Relaxed surfaces of Ta3Ti17O10C14K (P-3m1)

Miller indices refer to the conventional cell with roughly a = 6.1 Å, c = 16.2 Å. A slab's termination, or an adsorbate's site, needn't be the most stable one. Unless it was free, the lattice is the bulk crystal's, which may come from another functional.

A (0001) slab (28 C, 2 K, 20 O, 6 Ta and 34 Ti atoms), relaxed in r2SCAN:
90
Lattice="6.0906 0 0 0 10.5492 0 0 0 32.1607" pbc="T T F"
K 0 0.004 8.059
O 0 1.722 10.028
O 1.497 9.691 10.023
O 4.594 9.691 10.023
O 3.045 1.757 10.069
O 1.533 4.397 10.057
O 4.558 4.397 10.057
O 0 7.035 10.067
O 3.045 7.028 10.054
Ti 1.525 0.88 11.048
Ti 4.565 0.88 11.048
Ti 0 3.51 11.015
Ti 3.045 3.516 10.958
Ti 1.527 6.152 10.962
Ti 4.563 6.152 10.962
Ti 0 8.792 11.047
Ti 3.045 8.798 11.015
C 0 0.001 12.309
C 1.502 2.65 12.281
C 4.588 2.65 12.281
C 0 5.251 12.272
C 3.045 5.275 12.285
C 1.544 7.924 12.274
C 4.546 7.924 12.274
C 3.045 10.524 12.286
Ti 0 1.72 13.536
Ti 1.556 4.412 13.513
Ti 4.535 4.412 13.513
Ti 3.045 7.006 13.515
Ti 1.496 9.688 13.536
Ti 4.595 9.688 13.536
Ta 3.045 1.762 13.575
Ta 0 7.029 13.559
C 1.529 0.883 14.826
C 4.562 0.883 14.826
C 3.045 3.514 14.813
C 1.516 6.157 14.812
C 4.575 6.157 14.812
C 0 8.779 14.825
O 0 3.518 14.853
O 3.045 8.789 14.856
Ti 1.523 2.637 16.08
Ti 4.568 2.637 16.08
Ti 0 5.282 16.08
Ta 3.045 5.276 16.07
Ti 1.523 7.912 16.08
Ti 4.568 7.912 16.08
Ta 0 10.548 16.091
Ti 3.045 10.541 16.081
C 0 1.76 17.348
O 3.045 1.757 17.308
C 1.516 4.391 17.335
C 4.574 4.391 17.335
O 0 7.035 17.305
C 3.045 7.045 17.336
C 1.529 9.667 17.349
C 4.561 9.667 17.349
Ti 1.489 0.863 18.647
Ti 4.601 0.863 18.647
Ta 0 3.513 18.585
Ti 3.045 3.555 18.625
Ti 1.549 6.136 18.625
Ti 4.541 6.136 18.625
Ti 0 8.818 18.646
Ta 3.045 8.795 18.601
C 0 0 19.876
C 3.045 0.024 19.889
C 1.543 2.625 19.88
C 4.547 2.625 19.88
C 0 5.3 19.875
C 3.045 5.274 19.852
C 1.501 7.9 19.886
C 4.59 7.9 19.886
Ti 3.045 1.765 21.145
Ti 1.52 4.395 21.113
Ti 4.571 4.395 21.113
Ti 0 7.026 21.146
Ti 3.045 7.031 21.114
Ti 0 1.758 21.202
Ti 1.518 9.672 21.199
Ti 4.573 9.672 21.199
O 1.513 0.878 22.104
O 4.578 0.878 22.104
O 0 3.518 22.092
O 3.045 3.553 22.133
O 1.548 6.133 22.138
O 4.542 6.133 22.138
O 0 8.796 22.107
O 3.045 8.789 22.094
K 3.045 5.27 24.101

A (01-12) slab (42 C, 3 K, 30 O, 9 Ta and 51 Ti atoms), relaxed in r2SCAN with the first 45 atoms held:
135
Lattice="6.0906 0 0 0 19.6689 0 0 0 27.6588" pbc="T T F"
O 1.548 12.202 12.232
O 4.543 12.202 12.232
Ti 0 13.499 12.466
Ti 3.045 13.502 12.465
C 1.5 15.036 12.515
C 4.591 15.036 12.515
Ti 0 16.586 12.627
Ta 3.045 16.605 12.576
C 1.529 18.13 12.644
C 4.561 18.13 12.644
Ta 0 0 12.712
Ti 3.045 0 12.712
K 3.045 9.834 12.712
C 1.529 1.539 12.78
C 4.561 1.539 12.78
Ti 0 3.083 12.797
Ta 3.045 3.064 12.848
C 1.5 4.633 12.909
C 4.591 4.633 12.909
Ti 0 6.169 12.958
Ti 3.045 6.167 12.959
O 1.548 7.467 13.192
O 4.543 7.467 13.192
O 3.045 13.658 14.449
O 0 13.64 14.494
Ti 1.523 14.916 14.69
Ti 4.567 14.916 14.69
C 0 16.477 14.74
C 3.045 16.472 14.775
Ti 1.494 17.974 14.811
Ti 4.597 17.974 14.811
Ti 1.523 1.414 14.938
Ti 4.568 1.414 14.938
C 0 19.551 14.879
O 3.045 19.577 14.854
O 0 2.921 15.022
C 3.045 2.947 14.997
Ti 1.551 4.524 15.065
Ti 4.539 4.524 15.065
C 0 6.026 15.101
C 3.045 6.021 15.135
Ti 1.522 7.582 15.185
Ti 4.568 7.582 15.185
O 0 8.84 15.427
O 3.045 8.858 15.381
O 1.504 9.618 7.762
O 4.587 9.618 7.762
C 1.54 12.285 8.083
C 4.55 12.285 8.083
C 1.509 15.309 8.131
C 4.581 15.309 8.131
Ti 3.045 10.64 8.164
Ti 0 10.705 8.151
Ti 3.045 13.733 8.192
Ta 0 13.762 8.216
Ti 0 16.807 8.336
Ta 3.045 16.812 8.34
C 1.523 18.358 8.264
C 4.567 18.358 8.264
C 1.542 1.752 8.433
C 4.548 1.752 8.433
Ta 0 0.198 8.471
Ti 3.045 0.214 8.496
K 0 7.257 8.455
Ti 0 3.234 8.689
Ti 3.045 3.237 8.67
O 1.499 4.587 8.737
O 4.592 4.587 8.737
O 0 10.799 9.999
O 3.045 10.776 10.028
Ti 1.531 12.146 10.259
Ti 4.559 12.146 10.259
C 3.045 13.647 10.277
C 0 13.651 10.275
Ti 1.56 15.155 10.387
Ti 4.531 15.155 10.387
O 0 16.732 10.377
C 3.045 16.722 10.38
C 0 0.087 10.504
O 3.045 0.079 10.539
Ti 1.524 18.229 10.506
Ti 4.566 18.229 10.506
Ti 1.5 1.653 10.65
Ti 4.591 1.653 10.65
C 0 3.177 10.698
C 3.045 3.165 10.656
Ti 1.52 4.755 10.732
Ti 4.57 4.755 10.732
O 0 6.032 10.908
O 3.045 6.007 10.958
O 1.495 15.042 16.702
O 4.595 15.042 16.702
Ti 0 16.338 16.925
Ti 3.045 16.327 16.908
C 1.539 17.888 16.96
C 4.551 17.888 16.96
Ta 0 19.477 16.995
Ti 3.045 19.467 17.03
C 1.521 1.312 17.11
C 4.57 1.312 17.11
Ta 3.045 2.841 17.137
Ti 0 2.841 17.168
Ti 3.045 5.889 17.241
C 1.519 4.366 17.251
C 4.572 4.366 17.251
Ta 0 5.88 17.264
K 0 12.697 17.272
C 1.534 7.454 17.382
C 4.556 7.454 17.382
Ti 0 8.938 17.385
Ti 3.045 8.928 17.403
O 1.508 10.291 17.722
O 4.583 10.291 17.722
O 0 16.576 18.907
O 3.045 16.58 18.936
Ti 1.533 17.837 18.977
Ti 4.557 17.837 18.977
Ti 1.558 1.165 19.176
Ti 4.533 1.165 19.176
C 3.045 19.38 19.21
O 0 2.786 19.288
Ti 1.525 4.269 19.288
Ti 4.566 4.269 19.288
C 0 19.383 19.257
C 3.045 2.745 19.438
O 3.045 5.697 19.438
Ti 1.5 7.331 19.441
Ti 4.591 7.331 19.441
C 0 5.706 19.548
C 0 8.684 19.597
C 3.045 8.663 19.581
Ti 1.523 10.315 19.594
Ti 4.568 10.315 19.594
O 0 11.337 19.943
O 3.045 11.249 20.097

A (01-13) slab (42 C, 3 K, 30 O, 9 Ta and 51 Ti atoms), relaxed in r2SCAN with the first 53 atoms held:
135
Lattice="6.0906 0 0 -3.0453 22.9341 0 0 0 27.093" pbc="T T F"
Ti 0 9.737 11.621
Ti 3.045 9.739 11.62
O 1.497 11.057 11.598
O 4.593 11.057 11.598
O 0 17.374 11.629
Ti -1.522 18.656 11.621
Ti 1.522 18.656 11.621
O 3.045 17.366 11.677
C 1.546 8.222 11.87
C 4.545 8.222 11.87
Ta 0 6.671 12.115
Ti 3.045 6.68 12.061
C 1.516 5.162 12.345
C 4.575 5.162 12.345
Ti 0 3.639 12.576
Ta 3.045 3.639 12.576
C 1.516 2.117 12.808
C 4.575 2.117 12.808
Ta 0 0.607 13.037
Ti 3.045 0.599 13.091
C -1.5 21.991 13.283
C 1.5 21.991 13.283
Ti -1.523 11.557 13.531
Ti 1.523 11.557 13.531
O 0 12.847 13.475
O 3.045 12.838 13.524
Ti 0 20.474 13.533
Ti 3.045 20.476 13.531
O -1.548 19.155 13.555
O 1.548 19.155 13.555
C 0 10.016 13.785
C 3.045 10.014 13.75
Ti 1.494 8.534 14.006
Ti 4.597 8.534 14.006
C 0 6.974 14.245
O 3.045 6.953 14.275
Ti 1.523 5.459 14.485
Ti 4.568 5.459 14.485
K 3.045 16.926 14.485
C 3.045 3.944 14.725
O 0 3.964 14.695
Ti 1.551 2.384 14.964
Ti 4.539 2.384 14.964
C 0 0.904 15.22
C 3.045 0.902 15.186
Ti 0 13.378 15.438
Ti 3.045 13.376 15.439
O -1.548 14.697 15.416
O 1.548 14.697 15.416
O 3.045 21.014 15.447
Ti -1.523 22.295 15.439
Ti 1.523 22.295 15.439
O 0 21.005 15.495
O 1.529 7.31 7.814
O 4.561 7.31 7.814
C 1.505 4.5 8.05
C 4.586 4.5 8.05
Ti 0 6.002 7.989
Ti 3.045 6.014 7.997
Ti 0 3.009 8.404
Ta 3.045 2.993 8.382
C 1.523 1.469 8.472
C 4.568 1.469 8.472
Ti 0 22.902 8.841
Ta 3.045 22.905 8.846
C -1.51 21.385 8.934
C 1.51 21.385 8.934
Ta 0 19.896 9.318
Ti 3.045 19.862 9.303
C -1.54 18.403 9.473
C 1.54 18.403 9.473
Ti 1.533 7.943 9.665
Ti 4.558 7.943 9.665
O 0 9.175 9.69
O 3.045 9.182 9.667
O -1.505 15.728 9.687
O 1.505 15.728 9.687
Ti 0 16.872 9.823
C 0 6.333 9.949
Ti 3.045 16.816 9.859
C 3.045 6.357 9.98
Ti 1.547 4.848 10.238
Ti 4.544 4.848 10.238
O 0 3.286 10.432
C 3.045 3.286 10.397
Ti 1.522 1.785 10.694
Ti 4.569 1.785 10.694
K 0 13.425 10.669
C 0 0.281 10.864
O 3.045 0.29 10.859
Ti -1.561 21.68 11.176
Ti 1.561 21.68 11.176
C 0 20.18 11.355
C 3.045 20.177 11.355
C -1.509 11.884 15.712
C 1.509 11.884 15.712
Ti 0 10.318 15.876
Ta 3.045 10.314 15.901
C 1.527 8.82 16.18
C 4.564 8.82 16.18
Ta 0 7.296 16.367
Ti 3.045 7.305 16.396
C 1.525 5.789 16.637
C 4.566 5.789 16.637
Ti 0 4.281 16.849
Ta 3.045 4.287 16.815
C 1.506 2.716 17.09
C 4.584 2.716 17.09
Ti 0 1.183 17.333
Ti -1.521 15.139 17.265
Ti 1.521 15.139 17.265
Ti 3.045 1.2 17.35
O 3.045 16.24 17.374
O -1.491 22.782 17.398
O 1.491 22.782 17.398
C 0 13.547 17.599
C 3.045 13.566 17.612
O 0 16.198 17.55
Ti -1.544 12.17 17.736
Ti 1.544 12.17 17.736
O 0 10.582 18.064
K 0 20.598 18.082
Ti 1.519 9.127 18.194
Ti 4.571 9.127 18.194
C 3.045 10.611 18.168
O 3.045 7.673 18.482
C 0 7.661 18.639
Ti 1.487 6.048 18.689
Ti 4.604 6.048 18.689
C 0 4.627 19.007
Ti 1.512 3.065 19.075
Ti 4.579 3.065 19.075
C 3.045 4.638 19.054
O 0 1.818 19.294
O 3.045 1.809 19.265

A (01-11) slab (42 C, 3 K, 30 O, 9 Ta and 51 Ti atoms), relaxed in r2SCAN with the first 78 atoms held:
135
Lattice="6.0906 0 0 -3.0453 17.4185 0 0 0 32.8707" pbc="T T F"
O 0 16.782 12.2
C 3.045 16.751 12.218
O 1.548 7.096 12.525
O 4.543 7.096 12.525
Ti 1.523 0.799 12.666
Ti 4.568 0.799 12.666
K 3.045 9.508 12.666
O -1.548 11.92 12.807
O 1.548 11.92 12.807
O 0 2.234 13.132
C 3.045 2.265 13.114
Ti 0 13.114 13.365
Ti 3.045 13.117 13.365
Ti 1.551 3.772 13.583
Ti 4.539 3.772 13.583
C -1.5 14.587 13.806
C 1.5 14.587 13.806
C 0 5.215 14.002
C 3.045 5.202 14.034
Ti 0 16.057 14.309
Ta 3.045 16.088 14.265
Ti 1.522 6.698 14.482
Ti 4.568 6.698 14.482
C 1.516 0.127 14.72
C 4.575 0.127 14.72
O 0 7.853 15.037
O 3.045 7.881 14.997
Ti 0 1.597 15.18
Ta 3.045 1.597 15.18
O 3.045 12.76 15.322
O 0 12.731 15.362
C 1.516 3.067 15.639
C 4.575 3.067 15.639
Ti -1.523 13.915 15.877
Ti 1.523 13.915 15.877
Ti 3.045 4.556 16.05
Ta 0 4.525 16.094
C 0 15.411 16.325
C 3.045 15.398 16.357
C 1.546 6.026 16.554
C 4.545 6.026 16.554
Ti -1.494 16.841 16.776
Ti 1.494 16.841 16.776
Ti 0 7.496 16.994
Ti 3.045 7.499 16.994
C 3.045 0.929 17.245
O 0 0.96 17.227
O -1.497 8.693 17.552
O 1.497 8.693 17.552
Ti 1.523 2.396 17.693
Ti 4.568 2.396 17.693
K 0 11.105 17.693
O -1.497 13.517 17.834
O 1.497 13.517 17.834
C 0 3.862 18.141
O 3.045 3.831 18.159
Ti 0 14.714 18.392
Ti 3.045 14.711 18.392
Ti 1.494 5.369 18.61
Ti 4.597 5.369 18.61
C -1.546 16.184 18.832
C 1.546 16.184 18.832
C 3.045 6.812 19.029
C 0 6.799 19.061
Ti 0 0.236 19.336
Ta 3.045 0.267 19.292
Ti 1.523 8.295 19.509
Ti 4.567 8.295 19.509
C 1.529 1.724 19.747
C 4.561 1.724 19.747
O 0 9.479 20.024
O 3.045 9.45 20.064
Ta 0 3.194 20.206
Ti 3.045 3.194 20.206
O 0 14.358 20.349
O 3.045 14.329 20.389
C 1.529 4.664 20.666
C 4.561 4.664 20.666
O -1.523 10.729 7.732
O 1.523 10.729 7.732
Ti 0 11.52 8.431
Ti 3.045 11.522 8.435
C -1.541 13.117 8.84
C 1.541 13.117 8.84
Ta 0 14.475 9.332
Ti 3.045 14.461 9.307
C -1.508 16.002 9.664
C 1.508 16.002 9.664
Ti 0 17.383 10.235
O 3.045 11.132 10.286
O 0 11.157 10.265
Ta 3.045 17.384 10.252
C 1.521 1.49 10.565
C 4.569 1.49 10.565
Ti -1.529 12.369 10.869
Ti 1.529 12.369 10.869
Ta 3.045 2.893 11.149
Ti 0 2.902 11.175
C 0 13.828 11.292
C 3.045 13.827 11.296
C 1.503 4.419 11.494
C 4.587 4.419 11.494
Ti -1.558 15.255 11.79
Ti 1.558 15.255 11.79
Ti 0 5.805 12.092
Ti 3.045 5.789 12.106
Ti -1.522 15.626 20.773
Ti 1.522 15.626 20.773
Ti 0 6.126 21.062
Ta 3.045 6.106 21.078
K 3.045 11.943 21.078
C 0 17.013 21.431
C 3.045 17.024 21.4
C 1.503 7.579 21.603
C 4.588 7.579 21.603
Ti 1.489 1.055 21.72
Ti 4.602 1.055 21.72
Ti 3.045 8.944 22.039
Ti 0 8.997 22.011
O 3.045 2.583 22.242
C 0 2.51 22.369
Ti 1.524 4.025 22.617
Ti 4.566 4.025 22.617
O -1.544 10.236 22.636
O 1.544 10.236 22.636
O 0 5.361 23.139
C 3.045 5.338 23.248
Ti 1.541 6.931 23.567
Ti 4.55 6.931 23.567
C 3.045 8.193 24.026
C 0 8.205 24.051
Ti -1.515 9.806 24.464
Ti 1.515 9.806 24.464
O 0 10.622 25.142
O 3.045 10.56 25.191

A (01-12) slab (42 C, 3 K, 30 O, 9 Ta and 51 Ti atoms), relaxed in r2SCAN:
135
Lattice="6.0906 0 0 0 19.6689 0 0 0 28.9153" pbc="T T F"
C 3.183 2.981 7.743
Ti 4.619 1.77 7.765
O 6.009 3.023 7.846
C 0.016 5.974 7.927
Ti 1.536 4.491 7.989
Ti 4.532 4.59 8.013
C 3.028 5.972 7.964
Ti 1.531 7.496 8.206
Ti 4.563 7.533 8.212
O 3.044 8.767 8.239
O 6.084 8.765 8.251
O 1.498 15.208 9.613
O 4.581 15.193 9.629
C 4.569 1.223 9.759
C 1.532 17.873 9.888
C 4.543 17.857 9.888
C 1.493 1.207 9.951
Ti 0.033 2.744 9.956
Ta 3.016 2.737 9.968
C 1.514 4.3 10.034
Ti 3.042 16.221 10.015
Ti 6.079 16.276 10.011
Ta 0.014 19.315 9.994
Ti 3.03 19.289 9.991
C 4.566 4.329 10.071
K 6.089 12.79 10.113
Ta 0 5.837 10.185
Ti 3.037 5.86 10.161
C 1.538 7.427 10.216
C 4.552 7.432 10.219
Ti 0.004 8.982 10.269
Ti 3.049 9.006 10.268
O 1.504 10.284 10.462
O 4.587 10.283 10.466
O 3.036 16.398 11.869
O 6.088 16.422 11.85
Ti 1.561 1.134 12.139
Ti 4.536 1.145 12.101
C 3.045 2.682 12.141
O 6.087 2.703 12.145
Ti 1.528 17.772 12.113
Ti 4.556 17.786 12.098
C 3.046 19.272 12.057
C 6.084 19.278 12.053
Ti 1.521 4.182 12.195
Ti 4.554 4.198 12.21
O 3.044 5.721 12.325
C 6.089 5.752 12.297
Ti 1.502 7.339 12.352
Ti 4.597 7.343 12.355
C 0.003 8.837 12.419
C 3.043 8.837 12.39
Ti 1.524 10.378 12.474
Ti 4.571 10.383 12.481
O 6.089 11.685 12.649
O 3.048 11.662 12.688
O 1.543 17.865 14.048
O 4.542 17.867 14.042
C 1.501 1.027 14.276
C 4.592 1.032 14.275
Ta 3.051 2.596 14.313
Ti 0 19.204 14.266
Ti 3.049 19.19 14.273
Ti 0 2.585 14.391
C 1.531 4.125 14.386
C 4.565 4.121 14.382
Ta 0.001 5.658 14.458
Ti 3.048 5.658 14.458
C 1.531 7.191 14.53
C 4.565 7.194 14.534
Ti 0 8.731 14.524
K 3.065 15.492 14.458
Ta 3.051 8.719 14.602
C 1.501 10.289 14.639
C 4.592 10.284 14.64
Ti 0 11.781 14.65
Ti 3.049 11.795 14.642
O 1.543 13.119 14.868
O 4.542 13.118 14.874
O 3.048 19.322 16.227
O 6.089 19.3 16.266
Ti 1.524 0.938 16.442
Ti 4.571 0.933 16.435
C 0.003 2.479 16.496
C 3.043 2.479 16.526
Ti 1.502 3.977 16.563
Ti 4.597 3.972 16.56
O 3.044 5.595 16.591
C 6.089 5.564 16.618
Ti 1.521 7.133 16.72
Ti 4.554 7.118 16.705
C 3.045 8.633 16.774
O 6.087 8.613 16.771
Ti 1.561 10.182 16.777
Ti 4.536 10.17 16.814
Ti 1.528 13.213 16.803
Ti 4.556 13.198 16.817
C 3.046 11.713 16.858
C 6.084 11.707 16.862
O 3.036 14.587 17.046
O 6.088 14.562 17.065
O 4.587 1.033 18.449
O 1.504 1.032 18.454
Ti 0.004 2.334 18.647
Ti 3.049 2.31 18.647
C 1.538 3.889 18.699
C 4.552 3.884 18.696
Ta 0 5.479 18.73
Ti 3.037 5.456 18.755
C 4.566 6.987 18.844
K 6.089 18.195 18.802
C 1.514 7.015 18.881
Ta 3.016 8.579 18.947
Ta 0.014 11.67 18.921
Ti 3.03 11.696 18.924
Ti 6.079 14.709 18.904
Ti 3.042 14.763 18.901
Ti 0.033 8.572 18.959
C 1.493 10.109 18.964
C 1.532 13.112 19.027
C 4.543 13.128 19.028
C 4.569 10.093 19.157
O 1.498 15.777 19.302
O 4.581 15.792 19.286
O 3.044 2.549 20.676
O 6.084 2.551 20.664
Ti 1.531 3.82 20.71
Ti 4.563 3.783 20.704
Ti 4.532 6.726 20.902
Ti 1.536 6.825 20.927
C 0.016 5.342 20.988
C 3.028 5.344 20.951
O 6.009 8.292 21.069
C 3.183 8.335 21.172
Ti 4.619 9.546 21.151
